Relaxed structures: P63/mmc Ta2AlC(0001) on Im-3m W(110)

5 cells of Ta2AlC(0001) on 6 of W(110), with [1-100] along [1-1-1]; the film is strained by +3.0% and +0.9% in the plane and −1.4% along its normal. The learned potential PET-MAD placed the film on the substrate, for up to three pairs of terminations. DFT then relaxed up to 6 Å on each side of the interface, with the rest of the substrate held and the rest of the film rigid, and the same atoms of each slab alone.

The interface (10 Al, 10 C, 20 Ta and 36 W atoms), relaxed in r2SCAN+rVV10:
76
Lattice="5.4713 0 0 -2.7356 7.7376 0 0 0 38.4" pbc="T T F"
W 0.913 1.292 6.675
W 3.648 1.292 6.675
W 0.001 3.872 6.675
W 2.737 3.872 6.675
W -0.911 6.451 6.675
W 1.825 6.451 6.675
W 0.001 0.001 8.826
W 2.737 0.001 8.826
W -0.911 2.58 8.826
W 1.825 2.58 8.826
W -1.823 5.16 8.826
W 0.913 5.16 8.826
W 0.912 1.29 11.055
W 3.648 1.29 11.055
W 0 3.869 11.055
W 2.736 3.869 11.055
W -0.912 6.448 11.055
W 1.824 6.448 11.055
W 0.001 0.002 13.287
W 2.736 0.004 13.288
W -0.912 2.583 13.292
W 1.824 2.583 13.283
W -1.823 5.161 13.281
W 0.913 5.159 13.291
W 0.902 1.304 15.522
W 3.636 1.3 15.512
W -0.005 3.875 15.516
W 2.737 3.869 15.53
W -0.909 6.444 15.515
W 1.843 6.444 15.511
W 0.011 0.088 17.731
W -0.014 7.669 17.702
W 1.78 2.574 17.772
W 4.472 2.588 17.787
W -1.789 5.184 17.784
W 0.99 5.163 17.75
Ta 2.81 0.787 20.196
Ta 0.079 2.189 20.246
Ta 2.753 3.786 20.154
Ta -0.061 5.333 20.216
Ta 2.719 6.79 20.187
C -0.886 3.747 21.436
C -0.908 6.904 21.411
C 4.593 0.663 21.451
C 1.867 2.247 21.486
C 1.804 5.31 21.453
Ta 0.931 0.666 22.679
Ta 3.666 2.233 22.69
Ta 0.926 3.785 22.687
Ta -1.818 5.317 22.675
Ta 0.914 6.878 22.678
Al 2.734 0.681 24.88
Al -0.002 2.229 24.88
Al 2.734 3.776 24.88
Al -0.002 5.324 24.88
Al 2.734 6.871 24.88
Ta 0.917 0.681 27.082
Ta 3.653 2.228 27.082
Ta 0.917 3.776 27.082
Ta -1.819 5.323 27.082
Ta 0.917 6.871 27.082
C 4.569 0.68 28.32
C 1.833 2.227 28.32
C -0.902 3.775 28.32
C 1.833 5.322 28.32
C -0.902 6.87 28.32
Ta 2.748 0.68 29.546
Ta 0.012 2.227 29.546
Ta 2.748 3.775 29.546
Ta 0.012 5.322 29.546
Ta 2.748 6.87 29.546
Al 0.937 0.677 31.743
Al 3.673 2.224 31.743
Al 0.937 3.772 31.743
Al -1.798 5.319 31.743
Al 0.937 6.867 31.743

The strained slab of P63/mmc Ta2AlC(0001) alone (10 Al, 10 C and 20 Ta atoms), relaxed in r2SCAN+rVV10:
40
Lattice="5.4713 0 0 -2.7356 7.7376 0 0 0 25.6" pbc="T T F"
Ta 2.745 0.705 7.068
Ta 0.009 2.252 7.068
Ta 2.745 3.8 7.068
Ta 0.009 5.347 7.068
Ta 2.745 6.895 7.068
C 4.568 0.705 8.235
C 1.833 2.252 8.235
C -0.903 3.8 8.235
C 1.833 5.347 8.235
C -0.903 6.895 8.235
Ta 0.921 0.707 9.486
Ta 3.656 2.255 9.486
Ta 0.921 3.802 9.486
Ta -1.815 5.349 9.486
Ta 0.921 6.897 9.486
Al 2.727 0.707 11.7
Al -0.009 2.255 11.7
Al 2.726 3.802 11.7
Al -0.009 5.349 11.7
Al 2.726 6.897 11.7
Ta 0.91 0.707 13.903
Ta 3.646 2.254 13.903
Ta 0.91 3.801 13.903
Ta -1.826 5.349 13.903
Ta 0.91 6.896 13.903
C 4.562 0.706 15.14
C 1.826 2.253 15.14
C -0.91 3.801 15.14
C 1.826 5.348 15.14
C -0.91 6.896 15.14
Ta 2.741 0.706 16.367
Ta 0.005 2.253 16.367
Ta 2.741 3.801 16.367
Ta 0.005 5.348 16.367
Ta 2.741 6.896 16.367
Al 0.93 0.703 18.564
Al 3.666 2.25 18.564
Al 0.93 3.798 18.564
Al -1.806 5.345 18.564
Al 0.93 6.893 18.564
